Relaxed structures: amorphous Al60Si27Ca13 oxynitride with 49% N

A learned potential made each cell by melting and quenching, and DFT then relaxed it at 0 K.

A cell of the glass, with its volume free (Al28Ca6N28O30Si12), relaxed in r2SCAN+rVV10:
104
Lattice="10.7693 0 0 0 10.7693 0 0 0 10.7693" pbc="T T T"
N 0.183 7.978 0.033
N 6.158 4.611 0.059
Ca 4.6 1.595 0.2
N 2.149 1.651 0.153
O 9.185 3.232 0.176
O 3.618 3.636 0.236
Si 1.991 3.351 0.259
N 6.28 8.485 0.545
Si 4.6 4.917 0.587
Ca 7.863 6.301 0.624
Si 1.257 0.387 0.776
O 7.63 0.988 0.763
Al 7.538 9.959 0.862
O 2.35 8.131 1.297
O 9.142 9.467 1.631
Al 0.552 7.089 1.653
Ca 7.484 3.28 1.833
N 1.495 3.955 1.791
O 10.125 5.767 1.753
Si 5.452 8.751 2.004
N 4.225 10.024 1.986
Si 2.683 9.366 2.328
N 1.313 10.413 2.258
N 4.397 4.84 2.375
O 4.788 1.962 2.517
O 6.666 9.937 2.519
Al 10.581 4.282 2.626
Si 2.597 4.758 2.821
O 7.254 5.65 2.785
Al 10.427 9.773 2.879
O 9.364 3.048 3.043
O 1.995 6.273 2.958
Al 5.381 0.371 3.158
N 5.084 7.673 3.203
O 0.127 8.055 3.184
Si 4.564 3.356 3.351
Al 5.662 5.977 3.447
O 6.989 1.053 3.925
Al 7.913 10.249 3.877
O 2.625 8.754 3.953
N 9.617 10.768 4.123
O 5.92 3.451 4.243
N 3.108 3.772 4.173
Al 1.439 7.4 4.19
Al 9.611 1.854 4.333
O 0.324 4.786 4.263
Al 4.324 8.556 4.609
Ca 8.272 6.463 4.663
O 7.512 8.756 4.718
N 4.976 10.314 4.811
O 0.456 2.021 4.859
Al 6.794 2.235 5.22
Al 1.889 2.844 5.222
O 5.74 5.841 5.231
O 2.915 1.359 5.334
Si 4.286 0.705 5.846
O 8.479 2.272 5.787
Si 0.426 5.197 5.838
N 1.118 6.796 5.838
Ca 0.822 0.141 5.98
Al 6.38 9.315 5.97
O 9.643 5.359 6.335
N 5.505 1.759 6.394
Ca 4.498 4.065 6.381
N 4.878 8.241 6.388
N 1.459 4.049 6.631
Al 5.758 6.634 6.835
O 1.992 9.083 6.899
N 7.605 7.01 7.127
Si 1.069 7.757 7.245
N 7.696 9.782 7.185
Si 8.566 8.357 7.34
O 3.936 0.062 7.358
Al 3.665 9.076 7.546
Al 8.466 2.702 7.558
Al 8.487 5.465 7.744
N 10.203 8.213 7.74
N 1.225 1.541 7.776
N 7.299 4.059 7.775
Si 0.913 3.177 8.02
Al 5.174 1.216 8.137
O 9.998 3.376 8.139
N 4.835 5.61 8.074
N 1.65 7.016 8.702
O 8.369 1.39 8.8
Al 7.534 10.6 8.78
O 4.95 2.712 8.937
Al 5.918 4.261 8.982
Al 3.558 6.5 9.038
N 3.795 8.389 9.242
Al 10.597 7.017 9.289
Al 1.311 0.844 9.355
N 9.287 5.806 9.395
N 5.796 10.747 9.352
N 1.117 3.862 9.651
Al 10.057 4.222 9.808
Al 5.249 9.134 9.971
O 8.372 9.591 9.978
Al 2.072 8.344 10.233
O 1.92 10.127 10.216
Al 8.982 1.556 10.527
N 10.529 0.484 10.642
O 3.702 6.125 10.761
Al 9.942 9.473 10.764

A cell of the glass, with its volume free (Al25Ca6N27O27Si12), relaxed in r2SCAN+rVV10:
97
Lattice="10.4471 0 0 0 10.4471 0 0 0 10.4471" pbc="T T T"
Si 6.226 2.333 0.011
Si 4.013 6.052 -0.001
O 3.445 7.574 0.14
N 5.664 6.454 0.219
O 0.901 8.361 0.185
O 6.893 0.965 0.671
O 8.809 9.11 0.682
Al 5.262 8.328 0.86
Al 8.753 3.073 1.006
N 6.983 3.594 0.983
Al 6.99 5.515 1.078
Al 0.857 1.573 1.156
Si 1.555 4.629 1.208
O 3.333 5.036 1.173
N 8.604 6.324 1.156
Al 3.728 3.196 1.305
Al 0.011 9.291 1.324
N 1.919 2.958 1.514
O 9.634 1.634 1.73
O 4.256 9.558 1.757
O 1.323 10.425 1.88
Al 8.267 7.938 2.069
O 6.6 8.469 2.064
N 0.97 5.711 2.32
O 9.34 3.914 2.49
Al 9.615 5.658 2.547
Al 2.902 10.17 2.528
Ca 6.157 0.121 2.68
N 4.807 2.696 2.69
Al 6.448 3.502 2.834
O 6.389 5.339 2.788
O 9.673 8.967 2.89
Al 9.378 2.386 3.4
N 7.561 2.313 3.662
N 8.486 6.649 3.816
N 3.079 0.652 4.026
Si 4.07 2.147 4.074
Ca 2.298 5.45 4.185
Si 6.839 6.114 4.218
Al 9.403 9.917 4.374
N 10.294 1.193 4.594
O 7.626 10.297 4.57
N 2.787 3.158 4.685
O 5.816 7.289 4.677
Al 1.683 1.586 4.832
Si 7.088 1.387 4.971
N 5.332 1.361 5.121
O 6.456 4.792 5.134
Si 9.392 7.12 5.246
O 10.108 3.67 5.449
N 0.419 6.274 5.514
N 9.686 8.728 5.668
O 3.56 8.967 5.732
Al 3.955 0.222 5.836
Al 4.67 7.611 5.986
Al 9.588 2.122 6.119
N 3.767 5.994 6.281
O 8.162 6.628 6.287
Si 0.191 4.889 6.441
Ca 1.387 8.393 6.419
O 2.579 1.327 6.536
N 7.752 1.783 6.494
Al 2.946 3.203 6.495
Al 5.353 4.923 6.483
N 4.654 3.292 7.139
Ca 7.896 9.038 7.091
Al 5.943 1.937 7.199
N 1.683 4.381 7.313
O 5.045 0.351 7.523
N 5.536 8.093 7.518
Si 2.81 5.735 7.732
Si 8.069 5.783 7.696
N 10.33 1.991 7.776
N 9.561 4.957 7.814
N 6.449 5.302 8.005
O 1.958 7.082 8.241
O 0.935 9.657 8.214
Al 8.408 1.993 8.468
Si 5.03 9.381 8.473
Si 10.441 0.463 8.671
O 8.084 7.126 8.726
N 6.681 2.48 8.832
Al 0.154 3.707 8.792
Al 5.202 3.936 8.815
N 8.753 0.182 8.86
Ca 3.014 1.293 8.9
Al 6.266 7.073 8.929
N 3.816 5.254 9.001
O 3.466 9.56 8.968
Al 2.191 8.42 9.464
O 9.26 3.037 9.813
N 6.083 9.119 9.788
Ca 10.042 6.692 9.858
O 0.926 1.028 9.953
O 0.911 4.692 10.129
N 4.561 2.682 10.229
Al 7.652 10.031 10.204

A cell of the glass, with its volume free (Al27Ca5N27O29Si12), relaxed in r2SCAN+rVV10:
100
Lattice="10.4985 0 0 0 10.4985 0 0 0 10.4985" pbc="T T T"
Al 8.527 3.494 0.038
O 5.957 4.978 0.029
N 1.294 8.559 0.069
Si 0.999 10.219 0.052
N 10.339 3.185 0.174
N 3.38 3.917 0.26
N 4.522 9.569 0.308
O 7.121 7.77 0.425
Al 10.395 5.12 0.548
O 7.758 10.403 0.687
O 8.595 5.165 0.802
O 7.321 2.574 0.858
Al 7.021 6.033 0.907
O 3.809 6.785 1.173
Al 2.053 7.428 1.234
O 0.331 0.207 1.521
Si 7.097 1.109 1.544
N 1.326 5.727 1.455
O 5.444 1.161 1.561
Al 0.342 2.081 1.64
Si 2.452 4.356 1.665
Al 7.577 8.934 1.663
Si 4.827 10.114 1.915
Ca 5.273 3.42 2.138
N 1.71 3.05 2.45
O 8.986 8.383 2.511
O 6.075 9.211 2.459
N 6.1 5.899 2.551
Si 4.411 6.313 2.663
O 1.592 8.429 2.76
Al 0.021 9.387 2.76
N 3.51 4.837 3.009
O 7.445 1.036 3.107
N 9.895 2.316 3.182
N 3.804 10.38 3.245
Si 0.642 3.214 3.819
N 3.921 7.337 3.91
Al 8.328 2.275 3.963
Si 6.828 5.359 4.003
Ca 1.573 6.39 3.987
Al 2.946 8.927 3.967
N 7.219 3.697 4.104
O 0.067 4.713 4.215
O 9.819 9.954 4.225
O 8.097 6.322 4.307
Al 8.702 8.111 4.364
Al 4.563 0.856 4.572
Al 3.227 3.789 4.601
N 4.672 2.663 4.672
N 10.276 7.39 4.968
N 1.665 2.906 5.188
Al 9.573 5.758 5.176
Si 6.008 3.491 5.382
N 5.762 5.251 5.362
Al 4.376 6.435 5.422
Al 8.763 10.402 5.528
N 2.185 9.022 5.613
N 7.574 9.012 5.564
O 8.457 1.644 5.651
O 3.074 5.232 5.878
N 4.86 0.039 6.202
Al 0.5 8.522 6.159
Al 6.023 9.032 6.483
O 4.947 7.563 6.65
Si 1.299 2.521 6.764
O 9.336 5.301 6.838
O 9.955 9.986 6.79
Al 3.041 10.098 6.774
N 6.519 2.855 6.888
O 1.785 0.942 7.13
Si 8.184 2.321 7.332
N 10.11 2.364 7.491
Al 5.761 1.032 7.551
Al 2.95 4.94 7.693
Ca 6.629 5.597 7.714
N 0.216 7.673 7.806
Al 0.171 0.616 7.875
O 7.598 0.899 7.993
N 1.923 3.428 8.117
Si 9.682 6.376 8.059
Al 4.025 7.656 8.165
O 4.577 4.619 8.311
O 6.181 9.271 8.322
N 3.11 9.248 8.422
O 8.238 6.883 8.572
Ca 8.54 9.153 8.564
N 2.764 6.435 8.735
O 8.159 3.409 8.799
N 4.436 1.354 8.876
Al 0.147 3.564 8.855
Al 1.629 7.887 8.902
O 10.362 5.33 9.208
O 5.211 7.045 9.295
Ca 5.86 3.093 9.379
O 10.314 10.483 9.431
Al 2.955 2.491 9.558
Si 3.645 10.464 9.613
Al 5.808 8.548 9.94
Al 4.241 5.553 9.952
N 2.251 0.834 10.204

A cell of the glass, with its volume free (Al25Ca6N27O27Si12), relaxed in r2SCAN+rVV10:
97
Lattice="10.4027 0 0 0 10.4027 0 0 0 10.4027" pbc="T T T"
O 9.029 3.798 0.033
N 9.215 0.834 0.145
Al 7.256 3.763 0.173
N 3.144 6.911 0.384
Al 4.065 8.581 0.467
O 6.719 5.358 0.559
Al 7.234 7.046 0.612
N 0.526 7.679 0.578
O 8.222 8.706 0.606
Si 7.838 10.335 0.6
Al 9.938 2.383 0.889
Al 1.562 0.039 1.094
O 1.991 4.665 1.442
O 3.244 9.881 1.409
N 6.316 2.847 1.459
Al 4.601 3.547 1.577
O 1.075 1.708 1.678
Si 3.022 5.909 1.798
N 7.229 0.268 2.135
O 4.434 5.195 2.163
O 3.747 2.301 2.412
O 7.418 7.095 2.37
Al 0.756 7.7 2.439
Si 7.334 1.917 2.514
N 8.872 2.702 2.498
O 0.783 9.532 2.581
Al 2.088 2.592 2.83
Ca 7.249 4.853 2.919
O 4.681 8.038 2.959
Ca 4.606 0.261 3.225
N 2.332 6.739 3.198
Al 6.22 7.426 3.564
Ca 8.675 9.301 3.635
O 10.018 7.276 3.784
Al 9.766 3.388 3.921
N 1.191 3.795 3.91
O 6.641 2.046 4.057
Si 3.476 7.82 4.085
Al 1.417 10.141 4.193
O 2.074 1.376 4.257
O 2.926 9.318 4.277
O 6.139 5.928 4.409
O 9.056 4.917 4.468
Al 2.109 5.27 4.549
O 6.731 8.675 4.61
Si 9.775 6.243 5.075
Al 1.33 2.585 5.339
N 3.653 4.479 5.26
N 9.892 2.282 5.422
N 0.137 9.839 5.378
Si 6.898 1.542 5.616
N 3.901 7.254 5.622
Al 5.009 5.725 5.68
N 8.02 0.268 5.825
N 0.941 6.054 5.926
N 5.478 0.541 6.044
Si 9.665 0.671 6.044
Al 6.664 9.434 6.131
O 8.75 6.915 6.209
N 7.339 2.83 6.615
Si 3.348 3.976 6.84
Si 4.22 1.265 6.855
Ca 0.074 8.245 6.949
Al 9.131 2.888 7.035
N 1.787 3.218 6.994
Al 2.776 6.899 7.014
N 4.623 2.862 7.317
N 6.126 5.397 7.266
N 2.762 0.706 7.355
Si 6.21 3.691 7.506
Al 1.056 4.903 7.52
Al 7.527 6.663 7.545
O 6.666 8.36 7.576
N 10.007 1.276 7.74
O 9.661 4.396 7.719
N 3.119 5.316 7.859
Al 1.454 1.806 8.267
N 1.978 7.944 8.332
Al 2.621 9.695 8.575
O 9.514 9.209 8.693
O 6.479 3.347 9.086
Al 5.929 9.065 9.068
Si 10.045 0.279 9.177
N 0.966 5.512 9.347
N 8.436 6.609 9.268
N 4.253 9.625 9.31
Al 9.56 5.114 9.373
Ca 4.873 5.621 9.484
N 1.312 0.158 9.614
O 6.781 0.056 9.739
O 1.067 2.825 9.706
Si 1.663 7.041 9.834
Ca 4.983 1.545 9.902
Al 9.449 8.003 9.967
Al 2.102 4.15 10.143
O 3.853 3.63 10.313
O 5.756 7.825 10.377

A cell of the glass, with its volume free (Al27Ca6N27O28Si11), relaxed in r2SCAN+rVV10:
99
Lattice="10.4389 0 0 0 10.4389 0 0 0 10.4389" pbc="T T T"
O 9.778 0.21 0.016
Al 0.949 4.039 0.023
O 5.287 1.674 0.23
O 1.577 2.303 0.28
Al 8.841 8.824 0.298
Al 3.425 1.96 0.422
N 2.3 5.218 0.393
N 5.464 6.44 0.433
Si 8.924 3.869 0.669
O 7.79 5.098 0.704
Al 5.856 10.431 0.669
N 2.597 7.843 0.761
Al 3.047 9.567 0.752
N 8.008 2.453 0.997
Ca 5.826 3.768 1.011
O 3.368 0.551 1.6
Si 2.303 6.374 1.625
N 10.17 4.27 1.752
O 3.707 2.941 1.937
O 8.542 8.268 1.958
Si 5.208 6.514 2.158
N 6.173 0.349 2.458
Ca 8.253 6.203 2.593
Al 7.625 1.728 2.742
N 0.937 6.49 2.697
Al 4.678 1.458 2.784
O 6.14 5.276 2.765
N 3.599 6.231 2.828
O 0.301 9.431 2.786
O 0.931 1.732 2.852
O 9.003 0.524 3.07
Al 2.37 2.667 3.148
N 5.567 7.863 3.051
O 6.057 2.696 3.163
Si 0.37 4.93 3.194
Al 8.928 9.151 3.419
Si 0.175 0.509 3.469
Al 0.968 8.025 3.623
Al 6.178 9.433 3.63
N 1.67 4.151 4.013
O 2.518 8.83 3.976
Al 5.853 4.16 4.086
Al 4.019 7.872 4.074
N 3.407 1.47 4.197
O 8.479 2.596 4.247
Al 3.127 5.252 4.425
N 9.485 5.213 4.469
N 7.648 9.479 4.716
O 4.837 9.475 4.842
N 10.083 7.9 4.928
Al 2.615 10.376 4.926
N 0.649 0.232 5.139
N 4.424 4.222 5.133
Si 8.544 3.92 5.196
O 7.036 4.49 5.313
O 3.397 6.873 5.54
Al 4.139 2.455 5.598
Si 9.359 6.507 5.679
Ca 0.661 2.59 5.809
O 7.696 7 5.83
Ca 7.853 1.27 6.181
Si 7.522 8.625 6.16
Al 10.395 9.236 6.23
N 5.429 1.368 6.385
Si 4.992 10.167 6.39
O 2.741 2.66 6.632
N 9.063 3.425 6.725
N 3.31 9.794 6.721
Ca 5.65 5.532 6.846
Al 2.815 7.874 6.977
N 6.185 9.157 7.154
N 9.698 6.066 7.328
N 8.802 9.106 7.286
N 1.125 8.567 7.547
Al 1.973 10.236 7.907
Si 9.03 4.552 8.038
N 1.023 1.359 8.103
Si 2.269 2.528 8.163
Al 9.49 7.615 8.35
O 7.668 1.199 8.454
Ca 5.649 2.458 8.483
O 7.403 4.979 8.452
Al 7.376 9.805 8.463
O 1.856 4.04 8.627
N 3.186 7.096 8.638
O 4.676 4.534 8.674
O 3.488 1.928 9.056
Al 3.135 5.225 9.16
O 8 7.506 9.443
Al 1.597 8.022 9.504
N 9.698 3.984 9.561
O 1.98 9.952 9.765
Al 0.768 0.967 9.895
Al 7.065 6.085 9.876
O 10.316 7.991 9.915
Al 4.247 7.585 10.122
Al 8.259 1.124 10.182
N 7.378 9.913 10.293
O 4.635 9.304 10.401

A cell of the glass, with its volume free (Al27Ca5N27O29Si12), relaxed in r2SCAN+rVV10:
100
Lattice="10.5536 0 0 0 10.5536 0 0 0 10.5536" pbc="T T T"
N 9.063 0.703 0.109
N 1.438 5.329 0.34
Al 4.856 0.692 0.404
O 7.572 8.021 0.401
Al 10.323 9.846 0.418
Al 10.039 2.223 0.483
N 3.464 3.745 0.538
Al 7.475 3.756 0.567
Al 3.342 5.617 0.626
O 0.483 7.952 0.552
O 3.608 10.136 0.871
N 7.691 5.46 1.059
Al 7.551 0.798 1.244
O 0.973 10.53 1.481
O 9.374 9.154 1.926
O 4.941 1.623 2
Al 0.709 4.592 1.99
Al 7.671 8.643 2.041
Si 2.484 10.536 1.959
N 7.512 2.557 2.059
Al 3.591 2.919 2.148
O 3.866 6.432 2.083
Al 10.49 7.851 2.245
N 10.405 2.866 2.264
O 2.487 1.598 2.579
N 10.281 6.04 2.558
O 7.154 10.239 2.583
Al 8.435 5.81 2.682
Al 3.688 7.908 3.043
Al 6.013 2.604 3.149
O 4.755 3.84 3.127
N 2.084 4.628 3.276
N 2.897 9.553 3.278
Al 8.834 3.009 3.412
N 7.761 7.38 3.386
Al 0.954 1.901 3.519
O 5.318 8.312 3.521
Al 3.898 5.285 3.748
Al 1.087 6.378 3.844
N 0.67 8.166 3.847
Ca 5.062 10.461 3.834
O 8.32 4.593 3.937
O 2.997 6.867 4.3
Si 6.377 7.35 4.318
Ca 9.131 9.927 4.273
N 0.715 0.326 4.525
Si 1.601 9.438 4.472
O 5.435 5.966 4.584
O 6.021 1.806 4.717
O 8.802 2.114 4.986
Si 1.731 4.288 5.011
N 1.049 2.821 5.112
O 3.347 4.298 5.493
N 0.978 5.764 5.583
O 7.176 10.212 5.624
Ca 9.068 5.882 5.709
Al 2.293 7.126 5.943
N 6.571 7.637 6.029
O 9.078 8.39 6.021
Al 0.846 1.329 6.088
N 2.216 8.987 6.053
Si 6.13 0.907 6.151
N 4.614 0.211 6.329
Al 5.331 6.38 6.371
Si 7.616 8.897 6.604
Si 8.773 2.321 6.66
N 3.598 6.536 7.035
Si 3.258 10.057 7.039
Al 3.681 4.681 7.167
N 10.037 1.405 7.345
N 7.122 1.756 7.331
N 8.54 3.979 7.29
O 2.057 0.717 7.399
N 5.549 4.879 7.441
Al 6.809 3.543 7.825
Ca 10.277 8.547 7.891
N 7.782 9.343 8.2
O 0.715 4.337 8.407
O 3.682 9.102 8.358
O 3.304 3.725 8.586
Al 3.217 7.399 8.604
Al 0.728 0.998 8.668
Al 9.597 4.478 8.743
O 1.489 7.205 8.866
Al 7.815 0.356 9.136
Si 5.599 5.474 9.122
O 6.942 6.396 9.124
O 0.451 9.982 9.342
Ca 5.916 8.703 9.439
N 9.531 6.304 9.512
O 4.216 1.589 9.632
Al 1.766 3.829 9.679
N 6.01 3.82 9.718
Si 4.36 3.147 9.789
N 4.302 6.381 9.764
O 0.985 2.212 10.004
Si 0.575 6.619 10.102
O 8.999 3.455 10.166
N 6.471 0.237 10.413
Si 8.039 6.549 10.379
